Relaxed surfaces of NiTeO4 (P21/c)

Miller indices refer to the conventional cell with roughly a = 5.5 Å, b = 4.6 Å, c = 5.5 Å, beta = 113.3°. A slab's termination, or an adsorbate's site, needn't be the most stable one. Unless it was free, the lattice is the bulk crystal's, which may come from another functional.

A (11-1) slab (16 Ni, 64 O and 16 Te atoms), relaxed in r2SCAN:
96
Lattice="7.2581 0 0 2.0838 11.0141 0 0 0 26.7273" pbc="T T F"
O 2.499 2.751 7.07
O 7.17 8.258 7.07
O 3.563 0.059 7.188
O 8.234 5.566 7.188
O 1.115 0.54 8.253
Te 2.963 1.43 8.264
O 7.097 3.163 8.26
Ni 1.689 4.09 8.314
O 3.513 5.062 8.345
O 5.786 6.047 8.253
Te 7.634 6.937 8.264
O 4.51 8.67 8.26
Ni 6.359 9.597 8.314
O 8.183 10.569 8.345
O 4.849 2.168 8.518
O 2.262 7.675 8.518
Te 6.627 1.358 8.562
Ni 5.302 4.125 8.561
Te 4.039 6.865 8.562
Ni 2.715 9.632 8.561
O 2.342 2.613 9.632
O 7.013 8.12 9.632
O 8.181 5.487 9.699
O 5.594 10.994 9.699
O 6.766 1.358 10.457
O 5.291 4.183 10.541
O 4.179 6.865 10.457
O 2.704 9.69 10.541
O 2.882 4.692 11.577
Te 1.053 5.466 11.619
O 7.553 10.199 11.577
Te 5.724 10.973 11.619
O 4.148 1.764 11.706
Ni 2.351 2.704 11.653
O 7.811 3.66 11.712
O 1.561 7.271 11.706
Ni 7.022 8.211 11.653
O 5.224 9.167 11.712
Ni 5.971 2.712 11.779
Te 4.696 5.445 11.808
Ni 3.384 8.22 11.779
Te 2.108 10.952 11.808
O 1.826 0.732 11.85
O 6.497 6.239 11.85
O 6.662 1.244 12.982
O 4.075 6.752 12.982
O 5.192 4.068 13.079
O 2.604 9.575 13.079
O 1.204 5.465 13.648
O 5.875 10.972 13.648
O 2.321 2.781 13.745
O 6.992 8.288 13.745
Ni 3.011 1.313 14.948
O 7.156 3.294 14.877
Te 1.7 4.088 14.919
Ni 7.682 6.82 14.948
O 4.569 8.801 14.877
Te 6.371 9.595 14.919
O 1.172 0.365 15.015
O 4.835 2.262 15.022
O 5.843 5.872 15.015
O 2.248 7.769 15.022
Ni 6.632 1.321 15.074
Te 5.342 4.067 15.108
Ni 4.045 6.829 15.074
Te 2.755 9.574 15.108
O 3.514 4.84 15.151
O 8.184 10.347 15.151
O 1.104 5.35 16.186
O 5.775 10.857 16.186
O 2.216 2.668 16.27
O 6.887 8.175 16.27
O 5.472 4.046 17.029
O 2.885 9.553 17.029
O 6.64 1.413 17.095
O 4.053 6.92 17.095
O 4.134 1.857 18.21
Te 2.356 2.668 18.166
Ni 1.093 5.408 18.166
O 1.547 7.364 18.21
Te 7.027 8.175 18.166
Ni 5.764 10.915 18.166
O 2.883 4.471 18.383
Ni 4.707 5.443 18.413
O 7.554 9.978 18.383
Ni 2.12 10.95 18.413
O 1.885 0.862 18.467
Te 6.02 2.596 18.464
O 7.868 3.486 18.474
O 6.556 6.37 18.467
Te 3.432 8.103 18.464
O 5.281 8.993 18.474
O 5.419 3.967 19.539
O 2.832 9.474 19.539
O 6.484 1.275 19.657
O 3.897 6.782 19.657

A (10-1) slab (12 Ni, 48 O and 12 Te atoms), relaxed in r2SCAN:
72
Lattice="4.6469 0 0 0 12.169 0 0 0 27.5957" pbc="T T F"
O 2.976 2.887 7.013
O 2.976 8.972 7.013
O 3.206 0.02 7.076
O 3.206 6.104 7.076
Te 2.431 1.42 8.002
Ni 2.393 4.53 8.018
Te 2.431 7.505 8.002
Ni 2.393 10.615 8.018
O 1.327 0.071 8.77
O 1.283 2.964 8.807
O 1.327 6.156 8.77
O 1.283 9.048 8.807
O 3.624 1.567 9.518
O 3.78 4.455 9.462
O 3.624 7.652 9.518
O 3.78 10.539 9.462
Ni 0.018 0 10.308
Te 0.05 3.048 10.312
Ni 0.018 6.085 10.308
Te 0.05 9.132 10.312
O 1.049 4.525 11.141
O 1.049 10.609 11.141
O 0.894 1.616 11.176
O 0.894 7.701 11.176
O 3.378 3.116 11.806
O 3.221 6.005 11.777
O 3.378 9.2 11.806
O 3.221 12.089 11.777
Ni 2.356 1.544 12.635
Te 2.36 4.585 12.637
Ni 2.356 7.629 12.635
Te 2.36 10.669 12.637
O 1.488 3.168 13.493
O 1.341 6.058 13.469
O 1.488 9.252 13.493
O 1.341 12.142 13.469
O 3.811 1.461 14.103
O 3.665 4.656 14.127
O 3.811 7.546 14.103
O 3.665 10.741 14.127
Te 0.036 0.045 14.958
Ni 0.032 3.085 14.961
Te 0.036 6.129 14.958
Ni 0.032 9.17 14.961
O 1.054 1.514 15.789
O 0.897 4.709 15.818
O 1.054 7.598 15.789
O 0.897 10.794 15.818
O 3.218 3.013 16.42
O 3.218 9.097 16.42
O 3.372 0.105 16.455
O 3.372 6.189 16.455
Te 2.373 1.582 17.284
Ni 2.341 4.629 17.288
Te 2.373 7.666 17.284
Ni 2.341 10.714 17.288
O 1.457 0.175 18.133
O 1.3 3.062 18.078
O 1.457 6.259 18.133
O 1.3 9.146 18.078
O 3.606 1.666 18.789
O 3.65 4.558 18.825
O 3.606 7.75 18.789
O 3.65 10.643 18.825
Ni 0.069 0.099 19.577
Te 0.108 3.209 19.594
Ni 0.069 6.184 19.577
Te 0.108 9.294 19.594
O 0.883 4.609 20.52
O 0.883 10.694 20.52
O 0.653 1.742 20.583
O 0.653 7.827 20.583

A (010) slab (12 Ni, 48 O and 12 Te atoms), relaxed in r2SCAN:
72
Lattice="5.5756 0 0 -1.1603 10.1347 0 0 0 27.902" pbc="T T F"
O 2.57 1.716 7.099
O 4.778 6.784 7.1
O 0.858 4.071 7.166
O 3.066 9.138 7.166
Te 1.24 2.522 8.103
Te 3.448 7.59 8.103
Ni 2.831 0.057 8.185
Ni -0.537 5.124 8.185
O 1.07 0.817 8.945
O 3.278 5.884 8.945
O 5.114 3.252 9.071
O 1.746 8.319 9.071
O 2.355 3.298 9.482
O 4.562 8.366 9.482
O 3.923 0.856 9.653
O 0.555 5.923 9.653
Ni 0.001 0.015 10.47
Te 3.935 2.56 10.452
Ni 2.209 5.083 10.47
Te 0.567 7.627 10.452
O 3.852 4.225 11.305
O 0.485 9.293 11.305
O -0.131 1.797 11.455
O 2.076 6.865 11.455
O 2.655 1.809 11.79
O -0.713 6.876 11.79
O 1.064 4.22 11.937
O 3.271 9.288 11.937
Ni 2.808 0.025 12.784
Te 1.133 2.556 12.789
Ni -0.56 5.092 12.784
Te 3.341 7.624 12.789
O 1.184 0.891 13.641
O 3.392 5.959 13.641
O 5.178 3.314 13.783
O 1.81 8.381 13.783
O 2.39 3.314 14.119
O 4.598 8.381 14.119
O 3.972 0.891 14.261
O 0.604 5.959 14.261
Ni 0.02 0.025 15.118
Te 3.921 2.556 15.113
Ni 2.228 5.092 15.118
Te 0.553 7.624 15.113
O 3.852 4.22 15.965
O 0.484 9.288 15.965
O -0.132 1.809 16.112
O 2.075 6.876 16.112
O 2.656 1.797 16.447
O -0.712 6.865 16.447
O 1.065 4.225 16.596
O 3.272 9.293 16.596
Ni 2.789 0.015 17.432
Te 1.147 2.56 17.45
Ni -0.579 5.083 17.432
Te 3.355 7.627 17.45
O 1.136 0.856 18.249
O 3.343 5.923 18.249
O 5.142 3.298 18.42
O 1.775 8.366 18.42
O 2.326 3.252 18.831
O 4.533 8.319 18.831
O 3.858 0.817 18.957
O 0.49 5.884 18.957
Ni 0.043 0.057 19.717
Ni 2.251 5.124 19.717
Te 4.028 2.522 19.799
Te 0.66 7.59 19.799
O 3.646 4.071 20.736
O 0.278 9.138 20.736
O 5.358 1.716 20.802
O 1.99 6.784 20.803
